Relaxed structures from a DFT study of these cases:
- interstitial O in W (Pm-3n)
- a neutral W vacancy in W (Pm-3n); the lowest of the inequivalent W sites
- O trapped at a vacancy in W (Pm-3n); the lowest of the inequivalent W sites
- O migration by the interstitial mechanism in W (Pm-3n)

They can include metastable forms, forms that only their symmetry keeps from distorting, and reference structures, such as a clean host or a free molecule. Many lattices were held, and may come from another functional. Learned potentials proposed many of the starting structures, and made any amorphous part.

A supercell (1 O and 128 W atoms), relaxed in r2SCAN:
129
Lattice="10.1211 0 10.1211 0 10.1211 10.1211 -10.1211 0 10.1211" pbc="T T T"
O 1.266 1.265 3.796
W -0.155 2.687 3.796
W 0.036 0.035 5.023
W -5.054 0.001 5.061
W -2.527 1.267 5.056
W 2.688 1.267 5.218
W -0.022 2.562 6.362
W -6.32 0.002 7.588
W -3.792 0.002 7.587
W -1.258 0.005 7.571
W 1.266 0.006 7.587
W -2.535 2.53 7.589
W 2.543 2.543 7.617
W -1.267 5.065 7.593
W 1.264 5.069 7.598
W -0.002 7.582 8.847
W -5.064 2.53 8.86
W 0.001 2.529 8.868
W 5.07 2.533 8.866
W -5.063 0 10.116
W 0 0 10.114
W -7.596 1.265 10.126
W -2.533 1.266 10.119
W 2.532 1.26 10.132
W 7.583 1.267 10.114
W -2.538 3.791 10.124
W 2.529 3.788 10.125
W -0.004 5.05 10.12
W -5.065 5.057 10.126
W 5.061 5.061 10.121
W -2.535 6.322 10.122
W 2.533 6.317 10.111
W -5.078 2.526 11.392
W -0.002 2.527 11.394
W 5.058 2.53 11.394
W -0.009 7.553 11.372
W 1.264 9.965 12.495
W -1.257 0.004 12.649
W 7.564 2.544 12.64
W 6.316 5.071 12.65
W 2.542 7.564 12.639
W -1.301 10.099 12.619
W -3.783 0.002 12.65
W 6.313 0.001 12.652
W -7.625 2.494 12.689
W -2.537 2.531 12.651
W 2.527 2.527 12.655
W -6.33 5.043 12.658
W -3.8 5.059 12.653
W -1.269 5.057 12.653
W 1.259 5.051 12.651
W 3.789 5.056 12.653
W -2.529 7.586 12.653
W -5.063 2.526 13.918
W -0.003 2.534 13.917
W 5.05 2.531 13.923
W -5.059 7.59 13.917
W 0.005 7.594 13.915
W 5.068 7.584 13.917
W 0.004 0.004 15.178
W -2.52 1.272 15.182
W 2.533 1.267 15.186
W -7.569 3.833 15.215
W -2.526 3.8 15.181
W 2.527 3.788 15.184
W 7.554 3.809 15.191
W -5.055 5.059 15.18
W 0 5.068 15.182
W 5.05 5.062 15.186
W -7.592 6.339 15.181
W -2.527 6.331 15.181
W 2.529 6.314 15.182
W 7.581 6.337 15.184
W 2.562 8.818 15.203
W -2.512 8.861 15.175
W 0.004 2.533 16.439
W -5.053 7.593 16.443
W 0.005 7.609 16.442
W 5.066 7.589 16.45
W -5.022 2.54 16.462
W 5.057 2.529 16.453
W -1.257 0.001 17.708
W 1.271 -0.001 17.702
W -2.519 2.535 17.713
W 2.531 2.531 17.72
W -6.322 5.063 17.717
W -3.791 5.066 17.712
W -1.26 5.069 17.71
W 1.265 5.064 17.714
W 3.792 5.059 17.72
W 6.321 5.061 17.718
W -7.586 7.591 17.701
W -2.526 7.596 17.708
W 2.531 7.594 17.717
W 7.591 7.591 17.713
W 3.81 10.113 17.75
W 6.335 10.119 17.721
W 0.002 2.53 18.965
W -5.055 7.591 18.973
W 0.001 7.595 18.973
W 5.061 7.586 18.982
W -2.534 3.798 20.241
W 0.001 5.066 20.244
W -2.53 6.331 20.237
W 2.529 6.323 20.246
W -7.582 8.842 20.206
W -2.528 8.86 20.234
W 2.529 8.851 20.246
W 7.589 8.853 20.238
W 10.109 10.109 20.216
W 2.525 3.789 20.262
W 5.061 10.117 20.253
W -0.03 2.553 21.472
W -5.058 7.586 21.505
W 0.002 7.595 21.502
W 5.059 7.583 21.512
W -1.278 5.098 22.765
W 1.264 5.058 22.777
W -2.531 7.602 22.768
W 2.53 7.585 22.772
W -6.287 10.09 22.752
W 1.264 10.119 22.768
W 3.789 10.12 22.778
W 0 7.603 24.032
W -0.013 5.088 25.314
W -2.526 8.863 25.301
W 2.532 8.863 25.298
W -5.033 10.11 25.316
W 0.001 7.595 26.561

A supercell (1 O and 127 W atoms), relaxed in r2SCAN:
128
Lattice="10.1211 0 10.1211 0 10.1211 10.1211 -10.1211 0 10.1211" pbc="T T T"
W 0.049 0 0.062
W -0.039 2.573 3.864
W -5.045 -0.001 5.046
W 0.033 0.009 5.017
W 5.045 0.002 5.064
W -2.517 1.271 5.066
W 2.526 1.276 5.065
W 0.001 2.53 6.359
W -6.32 0 7.572
W -3.792 0.002 7.58
W -1.265 -0.001 7.589
W 3.797 0 7.594
W 6.329 0.003 7.595
W -2.527 2.53 7.593
W 2.53 2.529 7.592
W -1.265 5.064 7.596
W 1.263 5.06 7.591
W 0.006 7.601 8.848
W -5.053 2.534 8.853
W -0.001 2.527 8.878
W 5.066 2.526 8.858
W -0.005 -0.001 10.125
W -7.54 1.247 10.055
W -2.542 1.265 10.129
W 2.536 1.254 10.121
W 7.62 1.262 10.124
W -2.538 3.792 10.126
W 2.529 3.773 10.124
W -5.061 5.058 10.123
W -0.002 5.059 10.122
W 5.056 5.058 10.121
W -2.53 6.325 10.123
W 2.528 6.292 10.12
W -5.093 2.527 11.391
W -0.007 2.53 11.399
W 5.069 2.523 11.388
W 0.004 7.586 11.377
O -8.868 1.004 11.65
W -6.329 5.047 12.649
W -3.801 5.058 12.65
W 6.32 5.071 12.65
W -2.517 7.589 12.649
W 2.497 7.634 12.643
W -1.297 0.003 12.652
W 1.263 0 12.652
W 6.408 0.005 12.653
W -7.642 2.464 12.651
W -2.552 2.523 12.653
W 2.533 2.526 12.653
W 7.599 2.538 12.654
W -1.268 5.058 12.652
W 1.263 5.067 12.653
W 3.793 5.062 12.651
W -1.154 10.082 12.686
W -5.087 2.534 13.919
W -0.008 2.531 13.92
W 5.07 2.527 13.915
W -5.051 7.594 13.912
W 0.004 7.594 13.921
W 5.039 7.591 13.917
W -0.003 0.002 15.188
W -2.541 1.265 15.179
W 2.534 1.264 15.178
W -7.598 3.804 15.17
W -2.539 3.793 15.181
W 2.527 3.791 15.177
W 7.581 3.8 15.185
W -5.063 5.061 15.179
W -0.004 5.062 15.18
W 5.055 5.063 15.178
W 10.116 5.07 15.185
W -7.592 6.332 15.178
W -2.529 6.326 15.181
W 2.526 6.319 15.176
W 7.58 6.332 15.183
W 2.525 8.85 15.178
W -2.51 8.856 15.18
W -5.064 2.529 16.449
W -0.003 2.528 16.447
W 5.066 2.532 16.443
W -5.051 7.591 16.441
W 5.057 7.592 16.448
W 0.003 7.597 16.453
W -1.264 -0.001 17.725
W 1.262 0 17.737
W -2.531 2.529 17.714
W 2.533 2.537 17.701
W -6.327 5.055 17.707
W -3.797 5.061 17.711
W -1.265 5.063 17.711
W 1.264 5.069 17.704
W 3.794 5.06 17.709
W 6.325 5.061 17.714
W -7.587 7.587 17.703
W -2.526 7.594 17.709
W 2.533 7.592 17.71
W 7.592 7.592 17.712
W 1.265 10.12 17.706
W -0.001 2.543 18.972
W -5.052 7.589 18.972
W 0.002 7.596 18.981
W 5.068 7.593 18.98
W -2.541 3.797 20.239
W 2.528 3.8 20.228
W -0.006 5.075 20.234
W -2.539 6.33 20.24
W 2.531 6.326 20.243
W -7.551 8.786 20.201
W -2.54 8.856 20.245
W 2.535 8.851 20.242
W 7.617 8.852 20.238
W -5.072 10.118 20.235
W 5.079 10.119 20.249
W -0.056 2.602 21.525
W -5.074 7.587 21.503
W -0.005 7.595 21.51
W 5.07 7.594 21.509
W 1.265 5.037 22.772
W -1.272 5.08 22.773
W -2.549 7.606 22.774
W 2.532 7.586 22.77
W -6.437 10.089 22.81
W -3.88 10.119 22.769
W 3.822 10.12 22.77
W -0.004 7.594 24.033
W -2.54 8.86 25.3
W 2.533 8.859 25.301
W -0.001 7.593 26.563
